Relaxed surfaces of GeCd2O4 (Fddd)

Miller indices refer to the conventional cell with roughly a = 6.2 Å, b = 12.2 Å, c = 9.8 Å. A slab's termination, or an adsorbate's site, needn't be the most stable one. Unless it was free, the lattice is the bulk crystal's, which may come from another functional.

A (111) slab (12 Cd, 6 Ge and 24 O atoms), relaxed in r2SCAN:
42
Lattice="5.9093 0 0 -1.6131 6.5266 0 0 0 28.2516" pbc="T T F"
Cd 3.522 5.936 7.525
O 3.057 0.206 7.839
O -0.728 4.651 8.021
O 0.128 1.221 8.255
O 2.227 4.246 8.327
Cd 2.27 2.112 8.494
Ge 0.799 5.264 8.59
Ge 5.505 1.475 9.901
O 4.031 2.423 10.095
Cd 4.191 4.585 10.265
O 0.501 5.421 10.339
O 1.084 2.145 10.572
O 5.022 0.033 10.813
Cd 2.798 0.728 11.412
Cd 0.984 3.775 12.019
O 4.624 4.542 12.603
O 2.703 2.354 12.938
O 1.668 5.593 13.04
Cd 5.516 0.004 13.212
O -0.244 2.189 13.387
Ge 4.175 3.111 13.528
Ge 1.208 5.85 14.723
O 1.33 0.246 14.864
Cd 1.479 2.431 15.04
O 3.714 3.368 15.211
O 4.292 0.081 15.314
O 0.758 4.42 15.648
Cd 4.398 5.187 16.232
Cd 4.198 1.706 16.839
O 1.974 2.402 17.438
O 0.002 0.29 17.68
O 4.882 3.54 17.913
Cd 1.192 4.376 17.987
O 2.965 0.012 18.157
Ge 1.49 0.96 18.351
Ge 4.583 3.698 19.661
Cd 4.726 0.322 19.758
O 3.155 4.716 19.924
O 0.958 1.214 19.997
O 0.201 4.311 20.23
O 3.938 2.229 20.413
Cd 1.86 3.025 20.726

A (101) slab (16 Cd, 8 Ge and 32 O atoms), relaxed in r2SCAN:
56
Lattice="5.9093 0 0 0 11.9443 0 0 0 25.5907" pbc="T T F"
O 3.094 2.343 7.337
O 0.139 3.629 7.337
Cd 5.195 1.624 7.481
Cd 2.24 4.348 7.481
O 0.925 0.635 8.456
O 3.88 5.337 8.456
Ge 2.467 1.406 8.711
Ge 5.421 4.566 8.711
O 3.902 0.41 8.966
O 0.948 5.562 8.966
Cd 0.93 7.466 9.955
Cd 3.885 10.45 9.955
O 2.149 2.379 10.17
O 5.104 3.593 10.17
O 4.741 8.503 10.184
O 1.786 9.413 10.184
Cd 5.826 1.515 10.512
Cd 2.871 4.457 10.512
O 2.71 6.523 11.228
O 5.664 11.393 11.228
Ge 4.151 7.501 11.489
Ge 1.197 10.416 11.489
O 5.62 6.557 11.78
O 2.665 11.359 11.78
Cd 2.596 1.499 12.42
Cd 5.55 4.473 12.42
O 0.384 2.401 12.634
O 3.339 3.571 12.634
O 3.657 8.373 12.956
O 0.702 9.544 12.956
Cd 1.445 7.471 13.171
Cd 4.4 10.446 13.171
O 4.33 0.585 13.811
O 1.376 5.387 13.811
Ge 5.799 1.529 14.102
Ge 2.844 4.443 14.102
O 1.331 0.551 14.363
O 4.286 5.421 14.363
Cd 4.124 7.487 15.079
Cd 1.17 10.429 15.079
O 5.209 2.531 15.407
O 2.254 3.441 15.407
O 1.891 8.352 15.421
O 4.846 9.565 15.421
Cd 3.111 1.494 15.635
Cd 0.156 4.478 15.635
O 0.138 6.383 16.625
O 3.093 11.534 16.625
Ge 1.574 7.378 16.88
Ge 4.529 10.538 16.88
O 3.116 6.607 17.135
O 0.161 11.31 17.135
Cd 4.755 7.596 18.11
Cd 1.801 10.32 18.11
O 0.947 8.315 18.254
O 3.902 9.601 18.254

A (001) slab (12 Cd, 6 Ge and 24 O atoms), relaxed in r2SCAN:
42
Lattice="6.1748 0 0 -3.0874 5.9721 0 0 0 29.2544" pbc="T T F"
O 1.606 3.267 7.217
O 3.025 5.691 7.217
Cd 0.772 1.493 7.681
Ge 2.316 4.479 8.202
Cd 3.859 1.493 9.419
O 3.397 3.67 9.406
O 1.234 5.289 9.406
O 1.823 0.648 9.74
O -0.279 2.338 9.74
Cd -0.772 4.479 10.102
Ge 0.772 1.493 10.873
Cd 2.316 4.479 11.395
O -0.2 0.55 11.989
O 1.744 2.436 11.989
O -1.744 3.533 12.206
O 0.2 5.425 12.206
Cd 3.859 1.493 12.792
Ge -0.772 4.479 13.32
Cd 0.772 1.493 14.047
O 0.223 3.585 14.475
O -1.767 5.373 14.475
O 4.854 0.599 14.78
O 2.864 2.387 14.78
Cd 2.316 4.479 15.207
Ge 3.859 1.493 15.934
Cd -0.772 4.479 16.462
O 2.887 0.547 17.049
O 4.831 2.439 17.049
O 1.344 3.536 17.265
O 3.287 5.422 17.265
Cd 0.772 1.493 17.859
Ge 2.316 4.479 18.382
Cd 3.859 1.493 19.152
O 3.367 3.634 19.514
O 1.264 5.324 19.514
O 1.853 0.684 19.848
O -0.309 2.303 19.848
Cd -0.772 4.479 19.835
Ge 0.772 1.493 21.052
Cd 2.316 4.479 21.573
O 0.062 0.281 22.038
O 1.481 2.705 22.038

A (010) slab (8 Cd, 4 Ge and 16 O atoms), relaxed in r2SCAN:
28
Lattice="5.9093 0 0 -2.6831 5.265 0 0 0 25.1617" pbc="T T F"
O 0.993 1.518 7.259
O -0.722 3.747 7.259
Ge 1.477 0 7.992
Cd 4.76 1.704 8.146
Cd 1.421 3.562 8.146
O 3.002 0.357 8.879
O 3.179 4.908 8.879
O 4.56 2.365 10.252
O 1.621 2.9 10.252
Cd 2.844 0.954 11.045
Cd 3.337 4.311 11.045
Ge 0.136 2.633 11.158
O 0.595 1.17 12.016
O -0.323 4.095 12.016
O 3.55 1.17 13.145
O 2.631 4.095 13.145
Ge 3.09 2.633 14.003
Cd -0.11 0.954 14.116
Cd 0.382 4.311 14.116
O 1.605 2.365 14.91
O -1.334 2.9 14.91
O 0.047 0.357 16.283
O 0.224 4.908 16.283
Cd 1.805 1.704 17.016
Cd -1.534 3.562 17.016
Ge 4.432 0 17.169
O 3.948 1.518 17.903
O 2.233 3.747 17.903

A (111) slab (20 Cd, 10 Ge and 40 O atoms), relaxed in r2SCAN with the first 28 atoms held:
70
Lattice="5.9093 0 0 -1.6131 6.5266 0 0 0 37.887" pbc="T T F"
Ge 1.214 5.847 14.728
O 1.341 0.253 14.872
Cd 1.465 2.446 15.039
O 3.712 3.37 15.204
O 4.312 0.056 15.319
O 0.757 4.434 15.673
Cd 4.42 5.179 16.244
Cd 4.189 1.659 16.825
O 1.942 2.404 17.396
O 0 0.255 17.75
O 4.897 3.468 17.865
Cd 1.234 4.392 18.03
O 2.971 0.058 18.197
Ge 1.485 0.991 18.341
Ge 4.44 3.723 19.546
O 2.954 4.656 19.69
Cd 4.691 0.323 19.857
O 1.029 1.247 20.022
O 0.016 4.459 20.137
O 3.983 2.31 20.491
Cd 1.737 3.055 21.062
Cd -0.107 6.062 21.643
O 5.168 0.28 22.214
O 1.613 4.658 22.568
O 2.214 1.344 22.683
Cd 4.46 2.268 22.848
O 4.584 4.461 23.015
Ge 3.098 5.394 23.159
Cd 3.522 5.935 7.523
O 3.057 0.206 7.838
O -0.728 4.65 8.021
O 0.129 1.219 8.253
O 2.228 4.245 8.326
Cd 2.269 2.112 8.492
Ge 0.8 5.263 8.589
Ge 5.505 1.473 9.899
O 4.031 2.422 10.092
Cd 4.191 4.584 10.262
O 0.503 5.421 10.338
O 1.083 2.144 10.57
O 5.022 0.032 10.813
Cd 2.799 0.728 11.412
Cd 0.984 3.774 12.017
O 4.629 4.54 12.599
O 2.7 2.355 12.931
O 1.671 5.591 13.045
Cd 5.526 0.001 13.212
O -0.248 2.187 13.388
Ge 4.171 3.112 13.525
Ge 1.755 1.602 24.362
O 0.264 2.528 24.499
Cd 0.399 4.713 24.675
O 2.641 5.65 24.842
O 3.225 2.359 24.956
O 1.297 0.174 25.288
Cd 4.941 0.94 25.87
Cd 3.127 3.986 26.475
O 0.903 4.682 27.074
O 4.842 2.57 27.317
O 3.809 5.82 27.549
Cd 1.734 0.13 27.625
O 1.895 2.292 27.795
Ge 0.42 3.241 27.988
Ge 3.512 5.978 29.298
Cd 3.656 2.602 29.395
O 3.697 0.469 29.561
O -0.113 3.495 29.634
O 0.744 0.064 29.866
O 2.868 4.509 30.049
Cd 0.79 5.306 30.364
